Relaxed crystal structures

HgBr2 (Cmc21), relaxed in r2SCAN+rVV10:
{"group": "Cmc2_1", "cell": {"a": 4.404, "b": 6.862, "c": 12.513}, "sites": [["Hg", "4a", 0, 0.3384, 0], ["Br", "4a", 0, 0.0645, 0.1317], ["Br", "4a", 0, 0.3881, 0.3683]]}

HgBr (I4/mmm), relaxed in r2SCAN+rVV10:
{"group": "I4/mmm", "cell": {"a": 4.606, "c": 11.261}, "sites": [["Hg", "4e", 0, 0, 0.1145], ["Br", "4e", 0, 0, 0.344]]}

CuHg2Br5 (Cm), relaxed in r2SCAN+rVV10:
{"group": "Cm", "cell": {"a": 6.946, "b": 4.14, "c": 15.887, "beta": 90.32}, "sites": [["Hg", "2a", 0, 0, 0], ["Hg", "2a", 0.8147, 0, 0.4004], ["Cu", "2a", 0.5778, 0, 0.6703], ["Br", "2a", 0.2686, 0, 0.8951], ["Br", "2a", 0.7369, 0, 0.1077], ["Br", "2a", 0.0954, 0, 0.298], ["Br", "2a", 0.5505, 0, 0.5122], ["Br", "2a", 0.918, 0, 0.705]]}

AgHg2Br5 (Cm), relaxed in r2SCAN+rVV10:
{"group": "Cm", "cell": {"a": 6.336, "b": 5.216, "c": 15.034, "beta": 75.95}, "sites": [["Hg", "2a", 0, 0, 0], ["Hg", "2a", 0.7541, 0, 0.397], ["Ag", "2a", 0.5005, 0, 0.6867], ["Br", "2a", 0.3679, 0, 0.8961], ["Br", "2a", 0.6354, 0, 0.1063], ["Br", "2a", 0.1222, 0, 0.2936], ["Br", "2a", 0.3912, 0, 0.5049], ["Br", "2a", 0.9205, 0, 0.6998]]}

HgBr2 (C2/m), relaxed in r2SCAN+rVV10:
{"group": "C2/m", "cell": {"a": 6.827, "b": 4.427, "c": 6.353, "beta": 80.8}, "sites": [["Hg", "2a", 0, 0, 0], ["Br", "4i", 0.6833, 0, 0.2608]]}

Hg3ScBr6 (C2/m), relaxed in r2SCAN+rVV10:
{"group": "C2/m", "cell": {"a": 6.592, "b": 11.292, "c": 16.092, "beta": 90.77}, "sites": [["Hg", "4g", 0, 0.1143, 0], ["Hg", "8j", 0.5113, 0.1144, 0.1972], ["Sc", "4h", 0, 0.1664, 0.5], ["Br", "4g", 0, 0.3444, 0], ["Br", "8j", 0.5085, 0.3414, 0.2013], ["Br", "4i", 0.8438, 0, 0.4041], ["Br", "8j", 0.3237, 0.1724, 0.4051]]}

LiHg2Br5 (Cm), relaxed in r2SCAN+rVV10:
{"group": "Cm", "cell": {"a": 6.935, "b": 4.41, "c": 15.795, "beta": 97.12}, "sites": [["Hg", "2a", 0, 0, 0], ["Hg", "2a", 0.2764, 0, 0.399], ["Li", "2a", 0.1234, 0, 0.7067], ["Br", "2a", 0.2415, 0, 0.8949], ["Br", "2a", 0.7554, 0, 0.1036], ["Br", "2a", 0.5199, 0, 0.2944], ["Br", "2a", 0.0281, 0, 0.5015], ["Br", "2a", 0.471, 0, 0.6995]]}

Hg2ScBr5 (C2/m), relaxed in r2SCAN+rVV10:
{"group": "C2/m", "cell": {"a": 6.609, "b": 11.315, "c": 13.311, "beta": 105.37}, "sites": [["Hg", "8j", 0.3121, 0.1143, 0.116], ["Sc", "4h", 0, 0.1665, 0.5], ["Br", "8j", 0.3153, 0.3413, 0.1277], ["Br", "4i", 0.783, 0, 0.3802], ["Br", "8j", 0.263, 0.1726, 0.3811]]}

YHg3Br6 (C2/m), relaxed in r2SCAN+rVV10:
{"group": "C2/m", "cell": {"a": 6.825, "b": 11.439, "c": 16.196, "beta": 92.49}, "sites": [["Hg", "4g", 0, 0.1134, 0], ["Hg", "8j", 0.4978, 0.1134, 0.1937], ["Y", "4h", 0, 0.1681, 0.5], ["Br", "4g", 0, 0.3411, 0], ["Br", "8j", 0.4877, 0.3373, 0.199], ["Br", "4i", 0.8254, 0, 0.3981], ["Br", "8j", 0.3193, 0.1652, 0.3993]]}

Hg2ScBr5 (C2/m), relaxed in r2SCAN+D4:
{"group": "C2/m", "cell": {"a": 6.668, "b": 11.347, "c": 13.497, "beta": 104.98}, "sites": [["Hg", "8j", 0.311, 0.114, 0.115], ["Sc", "4h", 0, 0.1669, 0.5], ["Br", "8j", 0.3157, 0.3399, 0.1275], ["Br", "4i", 0.7888, 0, 0.3819], ["Br", "8j", 0.2633, 0.1736, 0.3831]]}
